Relaxed surfaces of MnNi2 (Cmmm)

Miller indices refer to the conventional cell with roughly a = 11.0 Å, b = 3.5 Å, c = 3.5 Å. A slab's termination, or an adsorbate's site, needn't be the most stable one. Unless it was free, the lattice is the bulk crystal's, which may come from another functional.

A (311) slab (10 Mn and 20 Ni atoms, net moment 48.1 μB), relaxed in RPBE:
30
Lattice="5.0973 0 0 -1.1633 6.7515 0 0 0 22.7703" pbc="T T F"
Mn 0.005 6.037 7.071
Mn 2.544 1.673 7.172
Ni 1.236 3.857 7.242
Ni 3.794 3.866 7.236
Ni 2.559 6.093 7.249
Ni -0.023 1.632 7.268
Ni 2.389 0.198 9.284
Mn 4.953 0.231 9.325
Ni 1.176 2.42 9.284
Ni 3.709 2.42 9.295
Mn 2.476 4.603 9.252
Ni -0.069 4.678 9.271
Mn -0.145 3.167 11.342
Ni 1.089 0.984 11.385
Ni 3.638 0.984 11.385
Ni 2.4 3.221 11.378
Ni 3.713 5.499 11.392
Mn 1.16 5.553 11.428
Mn 2.323 1.737 13.445
Ni -0.211 1.77 13.487
Ni 1.084 4.041 13.499
Mn 3.636 4.116 13.518
Ni -0.16 6.299 13.486
Ni 2.404 6.3 13.475
Ni 2.201 0.336 15.502
Ni 3.554 2.627 15.521
Ni -0.221 4.862 15.529
Ni 2.319 4.854 15.534
Mn 4.732 0.295 15.598
Mn 1.011 2.683 15.699

A (311) slab with H added as an adsorbate (1 H, 20 Mn and 40 Ni atoms, net moment 96 μB), relaxed in RPBE with the first 36 atoms held:
61
Lattice="3.934 6.7515 0 -6.2605 6.7515 0 0 0 22.7703" pbc="T T F"
Mn -5.093 6.037 5.821
Mn 0.005 6.037 5.821
Mn -3.717 8.424 5.922
Mn 1.38 8.424 5.922
Ni -0.023 1.632 6.018
Ni -1.303 3.866 5.986
Ni 1.236 3.857 5.992
Ni -2.539 6.093 5.999
Ni 2.559 6.093 5.999
Ni -1.186 8.383 6.018
Ni -2.467 10.617 5.986
Ni 0.073 10.608 5.992
Ni -1.388 2.42 8.045
Ni 1.176 2.42 8.034
Mn -2.621 4.603 8.002
Mn 2.476 4.603 8.002
Ni -0.069 4.678 8.021
Ni -3.871 6.949 8.034
Ni 1.226 6.949 8.034
Ni -2.552 9.171 8.045
Ni 0.012 9.171 8.034
Ni -1.232 11.43 8.021
Mn -0.144 0.231 8.075
Mn -1.308 6.982 8.075
Ni -2.697 3.221 10.128
Mn -0.145 3.167 10.092
Ni -1.385 5.499 10.142
Ni -5.171 7.735 10.135
Ni -2.623 7.735 10.135
Ni -0.074 7.735 10.135
Ni 2.475 7.735 10.135
Mn -1.309 9.918 10.092
Ni -3.861 9.972 10.128
Ni -2.548 12.25 10.142
Mn -3.937 5.553 10.178
Mn 1.16 5.553 10.178
Ni -0.209 1.769 12.236
Ni -5.254 6.298 12.233
Ni -2.693 6.298 12.22
Ni -0.155 6.297 12.231
Ni 2.406 6.299 12.223
Mn -3.934 8.488 12.193
Ni -1.371 8.519 12.242
Mn 1.159 8.489 12.191
Ni 1.082 4.042 12.259
Mn -1.458 4.116 12.268
Ni -0.063 10.798 12.262
Mn -2.62 10.867 12.271
Ni -4.06 7.087 14.245
Ni 1.051 7.089 14.243
Ni -1.532 2.607 14.265
Ni -2.768 4.841 14.319
Ni -0.218 4.853 14.308
Ni 2.323 4.855 14.282
Mn -1.525 7.047 14.335
Mn 3.58 7.039 14.348
Ni -2.697 9.373 14.271
Ni -1.376 11.611 14.275
Mn 1.023 2.674 14.449
Mn -0.149 9.424 14.445
H -1.495 5.357 15.284

A (311) slab with H added as an adsorbate (1 H, 20 Mn and 40 Ni atoms, net moment 95.9 μB), relaxed in RPBE with the first 36 atoms held:
61
Lattice="3.934 6.7515 0 -6.2605 6.7515 0 0 0 22.7703" pbc="T T F"
Mn -5.093 6.037 5.821
Mn 0.005 6.037 5.821
Mn -3.717 8.424 5.922
Mn 1.38 8.424 5.922
Ni -0.023 1.632 6.018
Ni -1.303 3.866 5.986
Ni 1.236 3.857 5.992
Ni -2.539 6.093 5.999
Ni 2.559 6.093 5.999
Ni -1.186 8.383 6.018
Ni -2.467 10.617 5.986
Ni 0.073 10.608 5.992
Ni -1.388 2.42 8.045
Ni 1.176 2.42 8.034
Mn -2.621 4.603 8.002
Mn 2.476 4.603 8.002
Ni -0.069 4.678 8.021
Ni -3.871 6.949 8.034
Ni 1.226 6.949 8.034
Ni -2.552 9.171 8.045
Ni 0.012 9.171 8.034
Ni -1.232 11.43 8.021
Mn -0.144 0.231 8.075
Mn -1.308 6.982 8.075
Ni -2.697 3.221 10.128
Mn -0.145 3.167 10.092
Ni -1.385 5.499 10.142
Ni -5.171 7.735 10.135
Ni -2.623 7.735 10.135
Ni -0.074 7.735 10.135
Ni 2.475 7.735 10.135
Mn -1.309 9.918 10.092
Ni -3.861 9.972 10.128
Ni -2.548 12.25 10.142
Mn -3.937 5.553 10.178
Mn 1.16 5.553 10.178
Ni -0.206 1.768 12.24
Ni -5.251 6.297 12.24
Ni -2.695 6.299 12.226
Ni -0.158 6.298 12.234
Ni 2.408 6.296 12.225
Mn -3.935 8.486 12.179
Ni -1.373 8.522 12.241
Mn 1.164 8.486 12.193
Ni -0.077 10.792 12.245
Ni 1.086 4.038 12.252
Mn -1.459 4.117 12.269
Mn -2.62 10.862 12.276
Ni 1.038 7.086 14.247
Ni -1.538 2.625 14.268
Ni -2.785 4.845 14.278
Ni -0.219 4.85 14.277
Ni 2.32 4.86 14.284
Mn -1.517 7.027 14.349
Mn 3.568 7.044 14.349
Ni -4.059 7.109 14.275
Ni -2.717 9.362 14.309
Ni -1.385 11.603 14.272
Mn -0.154 9.427 14.441
Mn 1.01 2.684 14.458
H -3.746 8.404 15.269

A (311) slab with N added as an adsorbate (20 Mn, 1 N and 40 Ni atoms, net moment 93.8 μB), relaxed in RPBE with the first 36 atoms held:
61
Lattice="3.934 6.7515 0 -6.2605 6.7515 0 0 0 22.7703" pbc="T T F"
Mn -5.093 6.037 5.821
Mn 0.005 6.037 5.821
Mn -3.717 8.424 5.922
Mn 1.38 8.424 5.922
Ni -0.023 1.632 6.018
Ni -1.303 3.866 5.986
Ni 1.236 3.857 5.992
Ni -2.539 6.093 5.999
Ni 2.559 6.093 5.999
Ni -1.186 8.383 6.018
Ni -2.467 10.617 5.986
Ni 0.073 10.608 5.992
Ni -1.388 2.42 8.045
Ni 1.176 2.42 8.034
Mn -2.621 4.603 8.002
Mn 2.476 4.603 8.002
Ni -0.069 4.678 8.021
Ni -3.871 6.949 8.034
Ni 1.226 6.949 8.034
Ni -2.552 9.171 8.045
Ni 0.012 9.171 8.034
Ni -1.232 11.43 8.021
Mn -0.144 0.231 8.075
Mn -1.308 6.982 8.075
Ni -2.697 3.221 10.128
Mn -0.145 3.167 10.092
Ni -1.385 5.499 10.142
Ni -5.171 7.735 10.135
Ni -2.623 7.735 10.135
Ni -0.074 7.735 10.135
Ni 2.475 7.735 10.135
Mn -1.309 9.918 10.092
Ni -3.861 9.972 10.128
Ni -2.548 12.25 10.142
Mn -3.937 5.553 10.178
Mn 1.16 5.553 10.178
Ni -0.211 1.764 12.228
Ni -5.255 6.295 12.236
Ni -2.703 6.304 12.237
Ni -0.159 6.294 12.235
Ni 2.408 6.3 12.234
Mn -3.937 8.483 12.195
Ni -1.371 8.517 12.234
Mn 1.158 8.486 12.19
Ni -0.086 10.79 12.242
Ni 1.08 4.032 12.263
Mn -1.466 4.119 12.262
Mn -2.634 10.868 12.256
Ni -1.561 2.628 14.241
Ni 1.06 7.082 14.242
Ni -2.698 9.389 14.245
Ni -2.782 4.846 14.269
Ni -0.22 4.841 14.277
Ni 2.316 4.854 14.286
Mn -1.517 7.04 14.335
Ni -4.042 7.066 14.336
Ni -1.392 11.582 14.254
Mn 3.561 7.058 14.377
Mn -0.142 9.423 14.449
Mn 0.992 2.676 14.457
N -5.355 7.868 15.337

A (311) slab with N added as an adsorbate (20 Mn, 1 N and 40 Ni atoms, net moment 94 μB), relaxed in RPBE with the first 36 atoms held:
61
Lattice="3.934 6.7515 0 -6.2605 6.7515 0 0 0 22.7703" pbc="T T F"
Mn -5.093 6.037 5.821
Mn 0.005 6.037 5.821
Mn -3.717 8.424 5.922
Mn 1.38 8.424 5.922
Ni -0.023 1.632 6.018
Ni -1.303 3.866 5.986
Ni 1.236 3.857 5.992
Ni -2.539 6.093 5.999
Ni 2.559 6.093 5.999
Ni -1.186 8.383 6.018
Ni -2.467 10.617 5.986
Ni 0.073 10.608 5.992
Ni -1.388 2.42 8.045
Ni 1.176 2.42 8.034
Mn -2.621 4.603 8.002
Mn 2.476 4.603 8.002
Ni -0.069 4.678 8.021
Ni -3.871 6.949 8.034
Ni 1.226 6.949 8.034
Ni -2.552 9.171 8.045
Ni 0.012 9.171 8.034
Ni -1.232 11.43 8.021
Mn -0.144 0.231 8.075
Mn -1.308 6.982 8.075
Ni -2.697 3.221 10.128
Mn -0.145 3.167 10.092
Ni -1.385 5.499 10.142
Ni -5.171 7.735 10.135
Ni -2.623 7.735 10.135
Ni -0.074 7.735 10.135
Ni 2.475 7.735 10.135
Mn -1.309 9.918 10.092
Ni -3.861 9.972 10.128
Ni -2.548 12.25 10.142
Mn -3.937 5.553 10.178
Mn 1.16 5.553 10.178
Ni -0.206 1.768 12.235
Ni 1.088 4.04 12.244
Ni -5.252 6.293 12.231
Ni -2.679 6.307 12.237
Ni -0.158 6.304 12.237
Ni 2.408 6.296 12.223
Mn -3.938 8.487 12.198
Ni -1.378 8.529 12.213
Mn 1.165 8.49 12.191
Mn -1.455 4.12 12.276
Ni -0.069 10.783 12.267
Mn -2.615 10.858 12.276
Ni -4.053 7.058 14.238
Ni 1.087 7.064 14.23
Ni -1.536 2.622 14.268
Ni -2.755 4.846 14.301
Ni 2.34 4.835 14.267
Ni -0.211 4.861 14.282
Mn -1.485 7.011 14.347
Mn 3.582 7.045 14.341
Ni -1.354 11.621 14.267
Mn 1.017 2.676 14.431
Ni -2.707 9.368 14.365
Mn -0.099 9.416 14.442
N -1.373 8.507 15.299

A (311) slab (20 Mn and 40 Ni atoms, net moment 96.5 μB), relaxed in RPBE with the first 36 atoms held:
60
Lattice="3.934 6.7515 0 -6.2605 6.7515 0 0 0 22.7703" pbc="T T F"
Mn -5.093 6.037 5.821
Mn 0.005 6.037 5.821
Mn -3.717 8.424 5.922
Mn 1.38 8.424 5.922
Ni -0.023 1.632 6.018
Ni -1.303 3.866 5.986
Ni 1.236 3.857 5.992
Ni -2.539 6.093 5.999
Ni 2.559 6.093 5.999
Ni -1.186 8.383 6.018
Ni -2.467 10.617 5.986
Ni 0.073 10.608 5.992
Ni -1.388 2.42 8.045
Ni 1.176 2.42 8.034
Mn -2.621 4.603 8.002
Mn 2.476 4.603 8.002
Ni -0.069 4.678 8.021
Ni -3.871 6.949 8.034
Ni 1.226 6.949 8.034
Ni -2.552 9.171 8.045
Ni 0.012 9.171 8.034
Ni -1.232 11.43 8.021
Mn -0.144 0.231 8.075
Mn -1.308 6.982 8.075
Ni -2.697 3.221 10.128
Mn -0.145 3.167 10.092
Ni -1.385 5.499 10.142
Ni -5.171 7.735 10.135
Ni -2.623 7.735 10.135
Ni -0.074 7.735 10.135
Ni 2.475 7.735 10.135
Mn -1.309 9.918 10.092
Ni -3.861 9.972 10.128
Ni -2.548 12.25 10.142
Mn -3.937 5.553 10.178
Mn 1.16 5.553 10.178
Ni -0.21 1.769 12.236
Ni -5.257 6.298 12.236
Ni -2.693 6.299 12.224
Ni -0.16 6.298 12.235
Ni 2.405 6.299 12.225
Mn -3.938 8.488 12.195
Ni -1.373 8.521 12.236
Mn 1.16 8.488 12.194
Ni -0.079 10.792 12.25
Ni 1.085 4.04 12.25
Mn -1.461 4.116 12.267
Mn -2.625 10.867 12.267
Ni 1.042 7.083 14.25
Ni -1.541 2.623 14.27
Ni -2.777 4.851 14.283
Ni -0.218 4.858 14.278
Ni 2.321 4.85 14.283
Mn -1.525 7.044 14.346
Mn 3.572 7.043 14.348
Ni -4.056 7.082 14.251
Ni -2.704 9.375 14.27
Ni -1.382 11.609 14.278
Mn 1.013 2.678 14.449
Mn -0.15 9.431 14.45
